Relaxed structures from a DFT study of a Si vacancy near the interface of pseudomorphic Si0.75Ge0.25 on Si(001)

They can include metastable forms and reference structures, such as a clean host or a free molecule. Learned potentials proposed many of the starting structures, and made any amorphous part.

A periodic cell (Ge60Si419, charge +1, net moment 1 μB), relaxed in HSE06:
479
Lattice="12.174 12.174 0 -12.174 12.174 0 0 0 32.9198" pbc="T T T"
Si -0.613 1.857 0.686
Si 3.037 3.035 0.705
Ge -1.834 5.479 0.708
Si 1.829 6.689 0.704
Si -6.708 7.928 0.702
Si 5.468 7.931 0.704
Ge -3.058 9.14 0.711
Ge 9.118 9.135 0.711
Ge 0.628 10.314 0.689
Si -7.905 11.566 0.709
Si 4.269 11.57 0.716
Si -4.26 12.775 0.684
Si 7.91 12.774 0.684
Si -0.612 14.032 0.695
Si 3.036 15.207 0.713
Si -5.495 16.466 0.688
Si 6.675 16.465 0.685
Ge -1.831 17.65 0.718
Si 1.829 18.857 0.709
Ge 0.628 22.481 0.684
Ge 0.008 0.025 2.078
Si -1.209 3.636 2.098
Si 2.407 4.854 2.052
Si -6.071 6.114 2.051
Si 6.109 6.116 2.052
Si -2.425 7.314 2.116
Si 1.232 8.483 2.105
Si -7.318 9.741 2.083
Si 4.857 9.743 2.086
Si -3.707 10.984 2.09
Si 8.462 10.977 2.085
Ge 0.01 12.203 2.092
Si -8.513 13.391 2.071
Si 3.657 13.392 2.084
Ge -4.861 14.62 2.079
Ge 7.304 14.62 2.078
Si -1.206 15.809 2.111
Si 2.405 17.025 2.065
Si -2.426 19.486 2.123
Si 1.227 20.653 2.106
Si 0.6 4.283 3.447
Ge 4.248 5.504 3.432
Si -4.266 6.717 3.431
Ge 4.251 17.67 3.443
Si -4.265 18.889 3.444
Si -3.016 3.035 3.469
Si -0.594 7.902 3.469
Si -9.134 9.132 3.459
Si 3.04 9.143 3.464
Si -5.511 10.356 3.463
Si 6.666 10.354 3.468
Ge -1.874 11.574 3.503
Ge 10.299 11.57 3.489
Si -10.312 12.787 3.452
Si 1.862 12.788 3.473
Si -6.705 13.972 3.453
Si 5.468 13.973 3.465
Si -3.013 15.205 3.483
Si 0.603 16.452 3.467
Si -0.592 20.068 3.48
Ge -3.645 4.884 4.847
Si 0.005 6.085 4.844
Si 3.614 7.327 4.836
Si -4.879 8.521 4.79
Si 7.29 8.518 4.802
Si -1.2 9.711 4.829
Si -9.708 10.979 4.811
Si 2.469 10.978 4.828
Si -6.089 12.186 4.84
Si 6.088 12.18 4.844
Si 3.607 19.497 4.844
Si -1.216 21.886 4.826
Ge 1.207 2.438 4.85
Si -2.462 13.423 4.907
Si 9.708 13.42 4.881
Ge 1.208 14.612 4.881
Ge -7.3 15.804 4.865
Ge 4.874 15.801 4.889
Ge -3.646 17.054 4.86
Si 0 18.254 4.864
Si -0.65 1.839 6.242
Si -1.788 5.477 6.236
Si 1.817 6.694 6.21
Ge -6.695 7.882 6.205
Ge 5.473 7.881 6.221
Ge -3.037 9.08 6.204
Ge 0.62 10.37 6.226
Si -7.923 11.607 6.195
Si 4.263 11.621 6.206
Si -4.299 12.819 6.237
Si 7.888 12.822 6.228
Si 1.82 18.859 6.23
Ge -3.041 21.257 6.219
Ge 0.63 22.53 6.207
Si 3.024 3.062 6.26
Si -0.646 14.001 6.283
Si 3.032 15.227 6.297
Si -5.474 16.426 6.27
Si 6.719 16.429 6.275
Si -1.795 17.637 6.26
Si -0.042 0.04 7.62
Si -1.215 3.656 7.619
Si 2.425 4.882 7.604
Si -2.45 7.243 7.62
Si 1.214 8.497 7.584
Ge -7.288 9.794 7.602
Ge 4.886 9.794 7.609
Ge -3.632 10.976 7.619
Ge 8.545 10.99 7.627
Si -8.52 13.428 7.611
Si 3.667 13.403 7.631
Si -4.895 14.616 7.635
Si 7.326 14.617 7.636
Si 2.421 17.056 7.634
Si -6.114 18.211 7.642
Si 6.08 18.229 7.633
Si -2.464 19.414 7.629
Si 1.193 20.676 7.592
Si 0.004 12.203 7.652
Si -1.23 15.823 7.651
Si 0.621 4.246 8.947
Si -10.333 12.698 8.893
Si -3.01 3.036 9.007
Si 4.228 5.423 9.001
Si -4.266 6.646 8.979
Ge -0.607 7.89 9
Ge 3.01 9.144 9.007
Si -5.459 10.354 9.01
Si 6.721 10.365 9.012
Si -1.791 11.565 9.029
Si 10.39 11.588 9.047
Si 1.842 12.806 8.996
Si -6.728 14.027 9.003
Si 5.494 14.042 8.987
Si -3.068 15.196 9.006
Si 0.603 16.438 9.009
Si 4.255 17.632 8.992
Si -4.289 18.811 8.983
Ge -0.633 20.084 9.014
Ge 2.999 21.339 8.989
Si -3.676 4.844 10.357
Si 0.044 6.024 10.383
Ge 3.651 7.26 10.414
Ge -4.855 8.5 10.383
Ge 7.312 8.501 10.383
Si -1.201 9.749 10.417
Si -9.813 11.014 10.423
Si 2.411 10.997 10.38
Ge -6.065 12.197 10.385
Ge 6.208 12.238 10.386
Si -2.446 13.377 10.373
Si 9.961 13.467 10.384
Si 1.255 14.627 10.364
Si -7.529 15.746 10.399
Si 4.87 15.831 10.389
Si -3.775 16.985 10.362
Si -0.009 18.236 10.394
Ge 3.641 19.455 10.424
Si -1.219 21.936 10.421
Ge -0.155 1.912 11.704
Ge -1.84 5.5 11.74
Ge -0.585 13.966 11.748
Si -5.62 16.383 11.749
Ge -1.912 17.662 11.736
Si 2.711 2.926 11.773
Si 1.804 6.656 11.799
Si -6.677 7.87 11.802
Si 5.493 7.866 11.798
Si -3.025 9.158 11.782
Si 9.136 9.162 11.784
Si 0.631 10.343 11.771
Ge -7.949 11.581 11.79
Ge 4.278 11.597 11.761
Si -4.227 12.797 11.793
Si 8.097 12.852 11.786
Si 3.048 15.23 11.761
Si 6.699 16.432 11.754
Si 1.784 18.838 11.8
Si 0.596 22.51 11.795
Si -2.467 7.335 13.145
Si 1.243 8.519 13.125
Si 3.625 13.418 13.147
Si -4.881 14.622 13.121
Si 7.353 14.633 13.121
Si -2.492 19.505 13.142
Si 1.236 20.688 13.137
Ge -1.155 3.652 13.162
Si 2.396 4.832 13.152
Ge -7.297 9.701 13.198
Ge 4.891 9.714 13.184
Si -3.642 10.966 13.157
Si 8.556 10.986 13.15
Si 0.016 12.129 13.165
Si -12.113 12.162 13.168
Si -8.616 13.403 13.169
Ge -1.231 15.827 13.178
Si 2.446 17.035 13.153
Si -6.105 18.218 13.155
Si 6.099 18.231 13.162
Si -3.047 3.061 14.524
Si 4.244 5.45 14.517
Si -4.262 6.7 14.527
Ge -0.616 7.95 14.517
Si 3.024 9.103 14.549
Si 6.747 10.366 14.545
Si -1.819 11.556 14.519
Si 10.374 11.579 14.508
Si 1.837 12.743 14.515
Ge -6.718 14.007 14.527
Ge 5.497 14.002 14.52
Si -3.102 15.246 14.534
Si 0.642 16.429 14.522
Si 4.265 17.646 14.528
Si -4.285 18.865 14.522
Ge -0.63 20.112 14.514
Si 0.638 4.278 14.576
Si -5.439 10.353 14.556
Si -10.337 12.708 14.581
Si 3.016 21.266 14.567
Ge 1.231 2.412 15.938
Si -3.638 4.885 15.895
Si 3.649 7.282 15.895
Si -4.857 8.518 15.907
Si 7.314 8.522 15.893
Si -1.229 9.776 15.93
Si -9.734 10.909 15.945
Si 2.434 10.938 15.9
Si -6.103 12.145 15.922
Si 6.091 12.15 15.922
Ge -2.465 13.395 15.906
Ge 9.727 13.395 15.918
Ge 1.232 14.587 15.915
Si -7.313 15.851 15.93
Si 4.884 15.85 15.918
Si -3.67 17.061 15.907
Ge 0.017 18.241 15.933
Si 3.662 19.456 15.914
Si -1.218 21.954 15.915
Ge 0.012 6.096 15.965
Si -0.616 1.826 17.332
Si -1.854 5.469 17.312
Si 1.871 6.708 17.322
Si -6.686 7.912 17.269
Si 5.481 7.912 17.252
Si -3.045 9.13 17.282
Si 9.132 9.133 17.267
Si 0.609 10.359 17.278
Si -7.915 11.543 17.293
Si 4.255 11.552 17.268
Si -4.303 12.769 17.301
Si 7.882 12.767 17.306
Si -0.62 14.002 17.31
Si -9.098 15.223 17.317
Si 3.083 15.223 17.296
Si -5.481 16.447 17.28
Si 6.713 16.442 17.268
Si -1.854 17.636 17.294
Si 1.864 18.869 17.312
Si 0.602 22.517 17.296
Si -6.076 6.089 18.637
Si 6.086 6.098 18.638
Si 4.866 9.73 18.631
Si 8.516 10.943 18.649
Si 3.663 13.382 18.64
Si -4.881 14.613 18.644
Si 7.301 14.614 18.643
Si -2.434 19.482 18.637
Si -1.227 3.654 18.672
Si 2.446 4.87 18.671
Si -2.439 7.31 18.654
Si 1.225 8.538 18.651
Si -7.299 9.724 18.651
Si -3.664 10.948 18.651
Si -0.002 12.173 18.652
Si -8.51 13.38 18.654
Si -1.228 15.825 18.66
Si 2.449 17.035 18.66
Si 1.221 20.693 18.655
Si -0.001 24.339 18.665
Si 0.609 4.265 20.017
Si 4.272 5.484 20.018
Si -4.263 6.7 20.013
Si -0.604 7.914 20.005
Si -9.128 9.13 20.013
Si 3.048 9.138 20.011
Si -5.481 10.338 20.018
Si 6.688 10.338 20.003
Si -1.832 11.561 20.006
Si 10.342 11.555 20.013
Si -10.344 12.781 20.013
Si 1.83 12.786 20.003
Si -6.693 13.998 20.017
Si 5.48 13.998 20.008
Si -3.053 15.212 20.012
Si 9.121 15.212 20.019
Si 0.609 16.435 20.008
Si 4.275 17.651 20.01
Si -4.261 18.877 20
Si -0.609 20.08 20.006
Si 1.218 2.435 21.371
Si -3.656 4.87 21.372
Si 0.001 6.092 21.373
Si 3.653 7.31 21.372
Si -4.872 8.519 21.38
Si 7.301 8.52 21.37
Si -1.219 9.737 21.368
Si -9.735 10.956 21.373
Si 2.439 10.963 21.369
Si -6.084 12.17 21.373
Si 6.089 12.17 21.364
Si -2.439 13.386 21.369
Si 9.735 13.384 21.372
Si 1.217 14.608 21.366
Si -7.301 15.827 21.374
Si 4.873 15.824 21.37
Si -3.656 17.046 21.363
Si 0 18.258 21.37
Si 3.656 19.476 21.369
Si -1.219 21.905 21.37
Si -0.611 1.824 22.728
Si 3.043 3.047 22.73
Si -1.827 5.479 22.729
Si 1.827 6.7 22.731
Si -6.698 7.912 22.735
Si 5.478 7.914 22.732
Si -3.042 9.128 22.733
Si 9.128 9.127 22.73
Si 0.609 10.35 22.725
Si -7.912 11.567 22.733
Si 4.263 11.569 22.729
Si -4.26 12.777 22.733
Si 7.911 12.775 22.731
Si -0.61 13.998 22.725
Si 3.042 15.22 22.727
Si -5.476 16.435 22.731
Si 6.695 16.433 22.733
Si -1.828 17.65 22.725
Si 1.827 18.869 22.728
Si 0.608 22.52 22.728
Si -1.218 3.651 24.088
Si 2.433 4.872 24.09
Si 6.086 6.087 24.09
Si -2.434 7.302 24.092
Si 1.216 8.526 24.089
Si -7.305 9.74 24.092
Si 4.87 9.742 24.088
Si -3.651 10.954 24.094
Si 8.521 10.953 24.092
Si -0.001 12.175 24.087
Si 12.172 12.173 24.089
Si -8.523 13.394 24.089
Si 3.652 13.395 24.087
Si -4.868 14.607 24.089
Si 7.304 14.605 24.089
Si -1.219 15.824 24.087
Si 2.433 17.044 24.088
Si 6.085 18.259 24.092
Si -2.436 19.474 24.088
Si 1.217 20.695 24.088
Si 0.607 4.263 25.449
Si 4.26 5.479 25.449
Si -9.133 9.133 25.448
Si 3.043 9.135 25.447
Si -10.35 12.786 25.448
Si 1.825 12.786 25.447
Si -6.696 14 25.448
Si 5.477 14 25.448
Si -3.043 15.215 25.449
Si 9.13 15.215 25.449
Si 0.606 16.436 25.447
Si 4.258 17.651 25.449
Si -4.261 18.867 25.45
Si -0.611 20.086 25.448
Si -4.261 6.693 25.45
Si -0.609 7.914 25.451
Si -5.479 10.347 25.451
Si 6.694 10.347 25.451
Si -1.825 11.566 25.452
Si 10.347 11.566 25.451
Si 1.216 2.438 26.809
Si -3.656 4.865 26.809
Si -0.002 6.088 26.811
Si 3.65 7.307 26.804
Si -4.869 8.52 26.809
Si 7.305 8.52 26.808
Si -1.217 9.74 26.811
Si -9.741 10.96 26.807
Si 2.435 10.961 26.807
Si -6.09 12.174 26.808
Si 6.083 12.174 26.809
Si -2.434 13.392 26.814
Si 9.738 13.392 26.813
Si 1.216 14.612 26.809
Si -7.305 15.826 26.807
Si 4.868 15.825 26.807
Si -3.655 17.039 26.809
Si -0.003 18.261 26.809
Si 3.649 19.479 26.805
Si -1.218 21.913 26.809
Si -0.609 1.831 28.172
Si 3.044 3.046 28.168
Si -1.83 5.475 28.169
Si 1.827 6.7 28.167
Si -6.697 7.91 28.162
Si 5.477 7.911 28.163
Si -3.044 9.133 28.17
Si 9.129 9.133 28.17
Si 0.611 10.351 28.167
Si -7.916 11.568 28.169
Si 4.257 11.569 28.17
Si -4.265 12.783 28.169
Si 7.908 12.784 28.169
Si -0.607 14.005 28.173
Si 3.043 15.221 28.168
Si -5.482 16.432 28.169
Si 6.69 16.432 28.17
Si -1.83 17.648 28.169
Si 1.825 18.873 28.166
Si 0.609 22.524 28.166
Si 0.003 0.002 29.526
Si -1.22 3.654 29.537
Si 2.436 4.875 29.526
Si 6.078 6.084 29.525
Si -2.442 7.302 29.524
Si 1.221 8.527 29.528
Si -7.303 9.736 29.519
Si 4.871 9.737 29.52
Si -3.654 10.961 29.53
Si 8.519 10.96 29.529
Si 0.005 12.177 29.527
Si -8.522 13.396 29.531
Si 3.65 13.397 29.532
Si -4.876 14.606 29.532
Si 7.296 14.606 29.531
Si -1.218 15.828 29.538
Si 2.434 17.048 29.526
Si 6.076 18.259 29.526
Si -2.442 19.475 29.523
Si 1.219 20.699 29.526
Si 0.615 4.267 30.888
Si 4.255 5.482 30.896
Si -4.274 6.698 30.88
Si -0.612 7.911 30.875
Si -9.122 9.126 30.885
Si 3.053 9.129 30.888
Si -5.485 10.351 30.884
Si 6.689 10.351 30.886
Si -1.823 11.576 30.883
Si 10.349 11.574 30.883
Si -10.347 12.785 30.89
Si 1.827 12.787 30.894
Si -6.7 14.003 30.9
Si 5.472 14.004 30.9
Si -3.05 15.215 30.892
Si 9.121 15.214 30.89
Si 0.615 16.44 30.892
Si 4.253 17.655 30.896
Si -4.273 18.871 30.881
Si -0.612 20.081 30.875
Si 1.219 2.439 32.25
Si -3.684 4.868 32.233
Si 0.019 6.101 32.241
Si -4.902 8.517 32.238
Si 7.272 8.516 32.237
Si -1.223 9.739 32.218
Si -9.7 10.961 32.234
Si 2.474 10.964 32.239
Si -3.68 17.043 32.236
Si 0.018 18.272 32.245
Si -1.224 21.909 32.215
Si 3.65 7.307 32.264
Si -6.088 12.172 32.254
Si 6.083 12.173 32.255
Si -2.431 13.394 32.258
Si 9.739 13.393 32.256
Si 1.219 14.614 32.256
Si -7.317 15.831 32.261
Si 4.852 15.83 32.262
Si 3.646 19.48 32.264

A periodic cell (Ge60Si419), relaxed in HSE06:
479
Lattice="12.174 12.174 0 -12.174 12.174 0 0 0 32.9198" pbc="T T T"
Si -0.613 1.854 0.688
Ge -1.833 5.476 0.71
Si 1.828 6.689 0.705
Si -6.704 7.922 0.704
Si 5.47 7.931 0.703
Ge -3.053 9.135 0.703
Ge 9.121 9.136 0.713
Ge 0.629 10.312 0.688
Si -7.902 11.56 0.711
Si 4.272 11.572 0.714
Si -4.256 12.772 0.682
Si 7.914 12.774 0.688
Si -0.608 14.029 0.696
Si -9.136 15.205 0.706
Si 3.038 15.205 0.716
Si -5.492 16.464 0.685
Si 6.677 16.462 0.692
Ge -1.829 17.647 0.717
Si 1.83 18.85 0.708
Ge 0.63 22.477 0.686
Si 6.111 6.115 2.048
Ge 0.009 0.021 2.081
Si -1.209 3.632 2.099
Si 2.405 4.853 2.051
Si -6.068 6.109 2.06
Si -2.428 7.313 2.114
Si 1.229 8.484 2.106
Si -7.314 9.732 2.084
Si 4.861 9.747 2.082
Si -3.696 10.976 2.08
Si 8.469 10.978 2.089
Ge 0.014 12.201 2.094
Si -8.513 13.386 2.071
Si 3.659 13.39 2.088
Ge -4.859 14.618 2.076
Ge 7.306 14.617 2.087
Si -1.199 15.807 2.111
Si 2.408 17.021 2.068
Si -2.421 19.485 2.121
Si 1.228 20.643 2.104
Si 0.599 4.28 3.448
Ge 4.25 5.502 3.426
Si -4.26 6.71 3.441
Si -6.7 13.965 3.449
Si -4.261 18.892 3.437
Si -3.012 3.031 3.477
Si -0.603 7.905 3.469
Si 3.042 9.151 3.455
Si -5.492 10.341 3.451
Si 6.67 10.354 3.467
Ge -1.87 11.57 3.503
Ge 10.305 11.564 3.499
Si -10.31 12.779 3.454
Si 1.865 12.788 3.479
Si 5.468 13.967 3.474
Si -3.007 15.202 3.478
Si 0.605 16.452 3.473
Ge 4.252 17.666 3.45
Si -0.591 20.065 3.482
Si 3.039 21.295 3.456
Ge 1.208 2.435 4.848
Si -0.006 6.087 4.837
Si 3.618 7.337 4.818
Si -4.872 8.514 4.799
Si 7.298 8.52 4.798
Si -1.205 9.711 4.84
Si -9.712 10.959 4.801
Si 2.469 10.977 4.833
Si -6.071 12.165 4.816
Ge -3.635 17.057 4.847
Si 3.61 19.491 4.849
Si -1.2 21.879 4.835
Ge -3.636 4.879 4.861
Si 6.088 12.172 4.854
Si -2.457 13.42 4.904
Si 9.715 13.417 4.89
Ge 1.208 14.612 4.887
Ge -7.304 15.799 4.857
Ge 4.875 15.796 4.897
Si 0.008 18.256 4.872
Si -7.901 11.584 6.149
Si 1.815 6.715 6.175
Ge -6.691 7.88 6.213
Ge 5.476 7.882 6.207
Ge -3.038 9.079 6.228
Ge 0.619 10.371 6.233
Si 4.262 11.608 6.219
Si -4.295 12.81 6.227
Si 7.891 12.816 6.233
Si -5.465 16.425 6.244
Si 1.825 18.866 6.245
Ge -3.037 21.255 6.221
Ge 0.626 22.543 6.224
Si -0.641 1.829 6.254
Si 3.028 3.048 6.258
Si -1.78 5.469 6.258
Si -0.648 14.002 6.288
Si 3.031 15.223 6.308
Si 6.721 16.423 6.283
Si -1.793 17.639 6.261
Si 2.419 4.915 7.545
Si -8.507 13.36 7.54
Si 0.003 0.044 7.628
Si -1.197 3.646 7.631
Si -2.438 7.242 7.643
Si 1.212 8.495 7.584
Ge -7.295 9.788 7.599
Ge 4.884 9.774 7.622
Ge -3.646 10.982 7.639
Ge 8.555 10.988 7.635
Si 3.664 13.394 7.64
Si -4.887 14.619 7.608
Si 7.329 14.612 7.642
Si 2.423 17.055 7.643
Si -6.1 18.208 7.613
Si 6.083 18.225 7.638
Si -2.463 19.413 7.635
Si 1.21 20.687 7.606
Si -0.002 12.203 7.658
Si -1.235 15.826 7.656
Si 4.228 5.417 8.942
Si -10.304 12.806 8.931
Si -6.741 14.027 8.933
Si -3.01 3.037 9.014
Si 0.655 4.285 8.952
Si -4.27 6.655 8.991
Ge -0.591 7.896 9.031
Ge 3.006 9.107 9.025
Ge -9.163 9.175 9.028
Si -5.492 10.378 9.027
Si 6.724 10.355 9.015
Si -1.795 11.568 9.042
Si 10.407 11.599 9.04
Si 1.839 12.79 9.006
Si 5.493 14.034 8.994
Si -3.081 15.194 9.005
Si 0.6 16.434 9.014
Si 4.26 17.627 9.004
Si -4.295 18.803 8.982
Ge -0.628 20.091 9.015
Ge 1.669 2.583 10.325
Si -7.688 15.69 10.299
Si -3.674 4.85 10.364
Si 0.073 6.032 10.399
Ge 3.653 7.199 10.421
Ge -4.874 8.519 10.387
Ge 7.309 8.491 10.388
Si -1.204 9.748 10.425
Si -9.795 11.048 10.384
Si 2.4 10.967 10.386
Ge -6.106 12.248 10.389
Ge 6.184 12.222 10.389
Si -2.457 13.379 10.378
Si 9.911 13.451 10.402
Si 1.252 14.617 10.368
Si 4.871 15.827 10.392
Si -3.843 16.96 10.362
Si -0.031 18.231 10.396
Ge 3.636 19.454 10.42
Si -1.216 21.947 10.422
Si -0.345 1.88 11.737
Ge -1.825 5.489 11.741
Si -5.746 16.338 11.72
Ge -1.949 17.637 11.729
Si 1.908 6.373 11.842
Si 5.49 7.841 11.8
Si -6.721 7.972 11.808
Si -3.035 9.157 11.785
Si 9.137 9.163 11.782
Si 0.655 10.24 11.784
Ge 4.261 11.58 11.764
Ge -8.063 11.898 11.812
Si -4.248 12.809 11.792
Si 8.052 12.851 11.787
Ge -0.58 13.928 11.751
Si 3.044 15.231 11.763
Si 6.685 16.471 11.759
Si 1.769 18.85 11.797
Si 0.611 22.554 11.772
Si -2.466 7.326 13.138
Si 1.299 8.351 13.115
Si -12.131 12.203 13.148
Si 3.619 13.412 13.146
Si -4.917 14.63 13.122
Si 7.339 14.656 13.124
Si 2.437 17.045 13.148
Si -2.498 19.497 13.137
Si 1.228 20.721 13.12
Ge -1.154 3.625 13.164
Si 2.591 4.413 13.238
Si -6.099 6.126 13.155
Ge 4.886 9.695 13.182
Ge -7.358 9.886 13.17
Si -3.654 10.974 13.15
Si 8.546 10.989 13.152
Si 0.031 12.067 13.16
Si -8.726 13.894 13.23
Ge -1.236 15.806 13.173
Si -6.125 18.185 13.157
Si -3.051 3.075 14.525
Si -4.27 6.714 14.522
Ge -0.601 7.921 14.505
Si 3.025 9.067 14.549
Si -5.461 10.385 14.547
Si 6.74 10.36 14.543
Si -1.821 11.544 14.511
Si 10.375 11.586 14.502
Si 1.834 12.729 14.512
Ge 5.488 14.009 14.518
Si -3.118 15.248 14.522
Si 0.635 16.428 14.515
Si 4.256 17.669 14.521
Si -4.294 18.85 14.512
Ge -0.631 20.119 14.5
Si 3.007 21.316 14.548
Si 0.674 4.212 14.572
Si 4.261 5.418 14.575
Si -10.35 12.814 14.555
Ge -6.734 14.042 14.57
Si -3.651 4.892 15.892
Ge 0.034 6.062 15.938
Si 3.651 7.268 15.916
Si -4.871 8.537 15.891
Si 7.308 8.512 15.887
Si -1.222 9.759 15.913
Si 2.43 10.918 15.89
Si -9.742 10.973 15.903
Si 6.082 12.149 15.917
Si -6.111 12.162 15.933
Ge -2.471 13.393 15.893
Ge 9.713 13.398 15.917
Ge 1.226 14.583 15.906
Si 4.874 15.864 15.909
Si -3.664 17.06 15.911
Ge 0.019 18.249 15.922
Si 3.658 19.492 15.894
Si -1.226 21.96 15.906
Ge 1.185 2.405 16.016
Si -7.263 15.865 16.011
Si -1.847 5.46 17.294
Si 1.865 6.698 17.327
Si -6.691 7.924 17.26
Si 5.486 7.907 17.261
Si -3.047 9.131 17.266
Si 9.128 9.132 17.259
Si 0.605 10.353 17.271
Si 4.248 11.544 17.261
Si -7.929 11.557 17.288
Si -4.302 12.776 17.303
Si 7.871 12.766 17.304
Si -0.627 14.003 17.301
Si -9.098 15.227 17.338
Si 3.076 15.228 17.286
Si 6.704 16.449 17.265
Si -5.443 16.459 17.334
Si -1.848 17.642 17.29
Si 1.866 18.887 17.297
Si 0.602 22.547 17.271
Si -0.659 1.818 17.375
Si -6.083 6.097 18.629
Si -2.437 7.307 18.635
Si 1.218 8.533 18.648
Si -7.308 9.734 18.642
Si 4.865 9.728 18.631
Si -3.662 10.948 18.643
Si 8.509 10.941 18.645
Si -0.007 12.173 18.643
Si 3.657 13.382 18.629
Si 7.292 14.616 18.639
Si 2.447 17.047 18.647
Si -2.433 19.487 18.635
Si 1.222 20.715 18.634
Si -1.246 3.662 18.688
Si 2.444 4.87 18.686
Si 6.097 6.11 18.665
Si 12.16 12.159 18.68
Si -8.513 13.383 18.667
Si -4.862 14.61 18.668
Si -1.226 15.828 18.655
Si 0.601 4.266 20.025
Si 4.273 5.487 20.028
Si -4.263 6.701 20.001
Si -0.611 7.914 20
Si -9.132 9.135 20.007
Si 3.044 9.136 20.007
Si -5.483 10.343 20.007
Si 6.686 10.339 20.005
Si 10.33 11.547 20.021
Si -1.832 11.561 20.002
Si -10.35 12.782 20.019
Si 1.826 12.787 19.994
Si -6.69 13.998 20.025
Si 5.473 13.998 20.002
Si -3.039 15.213 20.025
Si 9.104 15.216 20.027
Si 0.612 16.441 20
Si 4.271 17.656 20.003
Si -4.251 18.888 20.016
Si -0.604 20.091 19.995
Si 1.213 2.435 21.376
Si -3.667 4.876 21.373
Si -0.005 6.095 21.374
Si 3.651 7.313 21.376
Si -4.873 8.521 21.369
Si 7.303 8.528 21.379
Si -1.222 9.738 21.364
Si -9.737 10.957 21.375
Si 2.436 10.964 21.363
Si -6.082 12.169 21.375
Si 6.086 12.172 21.362
Si -2.431 13.384 21.374
Si 9.728 13.385 21.372
Si 1.218 14.611 21.359
Si -7.3 15.828 21.379
Si 4.868 15.826 21.364
Si -3.651 17.049 21.369
Si 0.002 18.266 21.36
Si 3.652 19.48 21.364
Si -1.222 21.902 21.375
Si -0.616 1.824 22.73
Si 3.041 3.047 22.732
Si -1.833 5.48 22.729
Si 1.823 6.702 22.732
Si -6.699 7.913 22.728
Si 5.477 7.916 22.736
Si -3.046 9.13 22.729
Si 9.129 9.129 22.74
Si 0.608 10.35 22.722
Si -7.911 11.566 22.733
Si 4.26 11.57 22.725
Si -4.257 12.777 22.734
Si 7.907 12.777 22.732
Si -0.604 13.999 22.727
Si 3.041 15.221 22.723
Si -5.473 16.437 22.735
Si 6.687 16.436 22.733
Si -1.823 17.655 22.726
Si 1.826 18.872 22.725
Si 0.606 22.521 22.73
Si -1.222 3.653 24.088
Si 2.432 4.873 24.09
Si 6.086 6.088 24.093
Si -2.438 7.305 24.09
Si 1.215 8.528 24.089
Si -7.305 9.739 24.09
Si 4.869 9.745 24.089
Si -3.651 10.954 24.094
Si 8.521 10.957 24.096
Si 0.002 12.174 24.087
Si 12.17 12.174 24.09
Si -8.523 13.394 24.09
Si 3.651 13.396 24.084
Si -4.867 14.607 24.09
Si 7.301 14.607 24.088
Si -1.216 15.826 24.085
Si 2.431 17.045 24.085
Si 6.08 18.262 24.091
Si -2.435 19.474 24.093
Si 1.216 20.696 24.089
Si 0.605 4.263 25.448
Si 4.259 5.479 25.449
Si -4.264 6.694 25.449
Si -0.611 7.915 25.449
Si -9.132 9.132 25.448
Si 3.042 9.136 25.447
Si -10.351 12.786 25.448
Si 1.827 12.786 25.447
Si -6.696 14 25.448
Si 5.475 14.001 25.447
Si -3.041 15.215 25.448
Si 9.127 15.216 25.449
Si 0.608 16.437 25.447
Si 4.255 17.653 25.448
Si -5.479 10.346 25.451
Si 6.693 10.348 25.452
Si -1.824 11.566 25.451
Si 10.347 11.568 25.455
Si -4.26 18.866 25.453
Si -0.61 20.087 25.451
Si 1.216 2.439 26.809
Si -3.657 4.867 26.808
Si -0.003 6.089 26.81
Si 3.651 7.307 26.804
Si -4.869 8.52 26.809
Si 7.305 8.52 26.809
Si -1.217 9.74 26.811
Si -9.741 10.96 26.807
Si 2.436 10.961 26.808
Si -6.09 12.173 26.808
Si 6.084 12.175 26.809
Si -2.433 13.392 26.812
Si 9.738 13.394 26.814
Si 1.218 14.612 26.808
Si -7.305 15.825 26.807
Si 4.867 15.826 26.805
Si -3.655 17.038 26.811
Si -0.002 18.26 26.811
Si 3.648 19.479 26.805
Si -1.218 21.914 26.811
Si -0.608 1.831 28.173
Si 3.045 3.046 28.169
Si -1.831 5.475 28.168
Si 1.827 6.699 28.166
Si -6.698 7.909 28.163
Si 5.478 7.91 28.164
Si -3.044 9.133 28.17
Si 9.13 9.133 28.171
Si 0.612 10.35 28.167
Si -7.917 11.567 28.169
Si 4.259 11.568 28.172
Si -4.265 12.782 28.168
Si 7.908 12.784 28.169
Si -0.606 14.003 28.171
Si 3.044 15.22 28.168
Si -5.482 16.43 28.171
Si 6.69 16.432 28.168
Si -1.829 17.647 28.169
Si 1.825 18.872 28.168
Si 0.61 22.523 28.168
Si 0.004 0.002 29.527
Si -1.219 3.655 29.537
Si 2.437 4.874 29.526
Si 6.078 6.084 29.526
Si -2.441 7.301 29.523
Si 1.223 8.526 29.526
Si -7.304 9.735 29.519
Si 4.873 9.736 29.521
Si -3.653 10.96 29.53
Si 8.52 10.961 29.53
Si 0.007 12.177 29.526
Si -8.522 13.395 29.532
Si 3.652 13.397 29.533
Si -4.875 14.604 29.532
Si 7.297 14.607 29.531
Si -1.217 15.826 29.536
Si 2.436 17.046 29.527
Si 6.076 18.257 29.526
Si -2.441 19.474 29.523
Si 1.22 20.698 29.528
Si 0.616 4.266 30.889
Si 4.255 5.481 30.897
Si -4.274 6.695 30.88
Si -0.609 7.908 30.872
Si -9.12 9.123 30.887
Si 3.055 9.128 30.887
Si -5.485 10.349 30.884
Si 6.691 10.352 30.887
Si -1.821 11.575 30.882
Si 10.35 11.574 30.883
Si -10.346 12.782 30.892
Si 1.829 12.785 30.893
Si -6.7 14.001 30.901
Si 5.474 14.004 30.901
Si -3.048 15.212 30.891
Si 9.122 15.214 30.891
Si 0.616 16.436 30.891
Si 4.255 17.652 30.897
Si -4.271 18.871 30.881
Si -0.611 20.08 30.876
Si -3.684 4.867 32.236
Si 0.019 6.1 32.241
Si -4.902 8.514 32.236
Si 7.275 8.516 32.238
Si -1.218 9.736 32.213
Si -9.699 10.958 32.237
Si 2.477 10.963 32.239
Si -3.677 17.041 32.234
Si 0.019 18.268 32.243
Si -1.222 21.908 32.215
Si 1.219 2.437 32.251
Si 3.65 7.307 32.264
Si -6.087 12.169 32.255
Si 6.087 12.175 32.256
Si -2.428 13.393 32.258
Si 9.74 13.392 32.256
Si 1.222 14.611 32.256
Si -7.317 15.829 32.261
Si 4.854 15.828 32.266
Si 3.649 19.475 32.266
